Relaxed surfaces of Cd3Mg2TeS4 (Cmc21)

Miller indices refer to the conventional cell with roughly a = 21.0 Å, b = 7.3 Å, c = 6.8 Å. A slab's termination, or an adsorbate's site, needn't be the most stable one. Unless it was free, the lattice is the bulk crystal's, which may come from another functional.

A (110) slab (12 Cd, 8 Mg, 16 S and 4 Te atoms), relaxed in r2SCAN:
40
Lattice="6.7898 0 0 0 11.1757 0 0 0 27.4058" pbc="T T F"
S 4.109 0.205 7.157
Cd 6.432 0.637 7.72
S 0.887 2.719 7.904
Mg 3.126 2.043 8.319
S 4.141 6.963 8.584
Cd 3.729 9.434 8.733
Te 0.885 9.558 8.856
Cd 6.465 7.107 9.256
S 4.291 3.337 10.033
Mg 6.787 3.293 10.077
Mg 3.39 5.63 10.468
S 0.907 5.503 10.715
Te 4.251 10.423 11.398
Cd 0.285 10.457 11.498
S 0.845 1.766 11.829
Cd 3.404 1.871 11.951
S 4.312 6.238 12.719
Mg 0.004 6.314 12.864
S 0.854 8.598 13.185
Cd 3.414 8.567 13.317
Cd 0.019 2.609 14.089
S 4.249 2.578 14.221
Mg 3.399 4.862 14.541
S 0.917 4.938 14.687
Cd 0.009 9.304 15.455
S 4.24 9.41 15.577
Cd 3.68 0.719 15.908
Te 0.856 0.753 16.008
S 4.302 5.673 16.691
Mg 6.785 5.546 16.938
Mg 3.393 7.883 17.329
S 0.896 7.839 17.373
Cd 3.07 4.069 18.15
Te 4.279 1.618 18.55
Cd 0.334 1.742 18.673
S 0.746 4.213 18.822
Mg 6.521 9.132 19.086
S 4.282 8.456 19.502
Cd 3.037 10.539 19.686
S 0.714 10.97 20.249

A (530) slab (30 Cd, 20 Mg, 40 S and 10 Te atoms), relaxed in r2SCAN:
100
Lattice="6.7898 0 0 0 36.4937 0 0 0 23.13" pbc="T T F"
Te 0.734 34.239 6.804
Te 4.163 9.548 7.025
S 4.159 24.532 7.026
S 0.804 12.353 7.311
S 0.752 19.22 7.265
S 4.227 31.28 7.346
S 4.28 2.635 7.363
S 0.93 27.146 7.387
S 4.261 16.691 7.524
Cd 6.485 25.054 7.535
S 0.892 4.975 7.561
Cd 3.245 33.504 7.565
Cd 6.571 31.87 7.821
Mg 6.576 2.909 7.875
Mg 3.205 4.657 7.943
Cd 6.69 10.14 7.925
Cd 3.156 11.942 7.924
Mg 6.539 17.185 7.926
Cd 3.092 18.819 7.861
Mg 3.172 26.54 7.86
Cd 3.677 22.994 8.967
Te 0.851 23.034 9.089
S 0.838 1.376 9.424
Cd 3.406 1.514 9.436
Cd 0.013 13.536 9.377
Cd 6.771 20.366 9.374
S 4.198 20.505 9.4
Mg 0.05 28.119 9.421
S 4.344 28.059 9.364
Mg 3.446 30.364 9.447
Cd 0.31 35.332 9.392
Te 4.261 35.324 9.422
Mg 0.05 6.102 9.521
S 0.864 8.43 9.514
Cd 3.452 8.429 9.499
S 0.945 30.425 9.539
S 4.338 6.009 9.607
S 4.247 13.449 9.6
Mg 3.422 15.777 9.609
S 0.918 15.925 9.634
Te 4.26 24.32 11.432
Cd 0.013 2.645 11.496
S 4.289 17.116 11.538
Mg 3.398 19.453 11.487
Cd 0.3 24.444 11.453
S 0.856 26.945 11.461
Cd 3.42 26.995 11.483
S 4.327 31.441 11.52
Mg 0.031 31.57 11.507
S 0.839 33.905 11.494
S 4.234 2.588 11.636
Mg 3.426 4.924 11.623
S 0.932 5.053 11.61
Cd 0.025 9.499 11.647
Mg 0.003 17.04 11.643
S 0.894 19.378 11.592
Cd 3.408 33.848 11.634
S 4.251 9.548 11.669
Cd 3.695 12.05 11.677
Te 0.866 12.174 11.698
S 4.313 20.569 13.496
Mg 0.027 20.716 13.521
S 0.852 23.045 13.53
S 0.943 30.485 13.523
S 4.34 6.069 13.591
Cd 0.057 28.065 13.631
S 4.259 28.063 13.616
Mg 3.445 30.392 13.609
Te 0.866 1.169 13.708
Cd 3.705 1.161 13.738
Mg 0.052 6.13 13.683
Mg 3.445 8.374 13.709
S 0.803 15.989 13.73
Cd 0.011 34.98 13.694
S 4.233 35.117 13.706
S 0.95 8.435 13.766
Cd 3.376 16.128 13.756
Cd 3.408 22.958 13.753
Te 4.246 13.46 14.041
Cd 0.283 13.5 14.163
Mg 3.144 19.309 15.204
Cd 6.551 24.552 15.206
Cd 3.296 26.353 15.205
Mg 6.6 31.837 15.187
Cd 3.176 4.624 15.309
Mg 6.567 9.954 15.27
Cd 6.487 17.674 15.269
Mg 3.181 33.585 15.255
Cd 6.64 2.99 15.565
Cd 3.09 11.439 15.595
S 0.866 19.802 15.606
S 4.287 31.518 15.569
S 4.325 9.347 15.743
S 0.832 5.213 15.784
S 4.198 24.141 15.819
S 0.886 33.859 15.767
S 4.147 17.273 15.865
S 0.764 11.962 16.104
Te 0.769 26.945 16.105
Te 4.129 2.255 16.326

A (010) slab (18 Cd, 12 Mg, 24 S and 6 Te atoms), relaxed in r2SCAN:
60
Lattice="6.7898 0 0 0 21.158 0 0 0 22.9096" pbc="T T F"
Te 4.093 0 6.78
S 4.115 8.25 7.066
S 4.115 12.908 7.066
S 4.246 4.375 7.234
S 4.246 16.783 7.234
Cd 6.418 8.171 7.775
Cd 6.418 12.987 7.775
Cd 6.581 0 7.866
Mg 6.492 4.245 7.858
Cd 3.747 10.579 7.93
Mg 6.492 16.913 7.858
Te 0.92 10.579 8.2
Cd 3.465 2.254 8.323
Cd 3.465 18.904 8.323
Mg 3.423 6.323 8.403
Mg 3.423 14.835 8.403
S 0.847 2.214 8.461
S 0.847 18.944 8.461
S 0.907 6.202 8.649
S 0.907 14.956 8.649
S 4.263 2.235 10.811
S 4.347 6.226 10.756
Te 4.297 10.579 10.762
S 4.347 14.932 10.756
S 4.263 18.923 10.811
Cd 0.031 2.333 10.91
Cd 0.031 18.825 10.91
Mg 0.04 6.322 10.99
Cd 0.32 10.579 10.995
Mg 0.04 14.836 10.99
Cd 3.715 0 11.914
Mg 3.435 4.257 11.92
Mg 3.435 16.901 11.92
Cd 3.426 8.246 12
Cd 3.426 12.912 12
Te 0.903 0 12.147
S 0.868 8.344 12.098
S 0.868 12.814 12.098
S 0.952 4.353 12.154
S 0.952 16.805 12.154
S 4.302 4.377 14.261
S 4.302 16.781 14.261
S 4.242 8.365 14.448
S 4.242 12.793 14.448
Mg 0.028 4.256 14.506
Mg 0.028 16.902 14.506
Cd 0.07 8.325 14.587
Cd 0.07 12.833 14.587
Te 4.315 0 14.71
Cd 0.352 0 14.98
Cd 3.186 10.579 15.044
Cd 3.023 2.408 15.134
Mg 3.097 6.334 15.052
Mg 3.097 14.825 15.052
Cd 3.023 18.75 15.134
S 0.851 6.204 15.676
S 0.851 14.954 15.676
S 0.72 2.329 15.844
S 0.72 18.829 15.844
Te 0.698 10.579 16.13
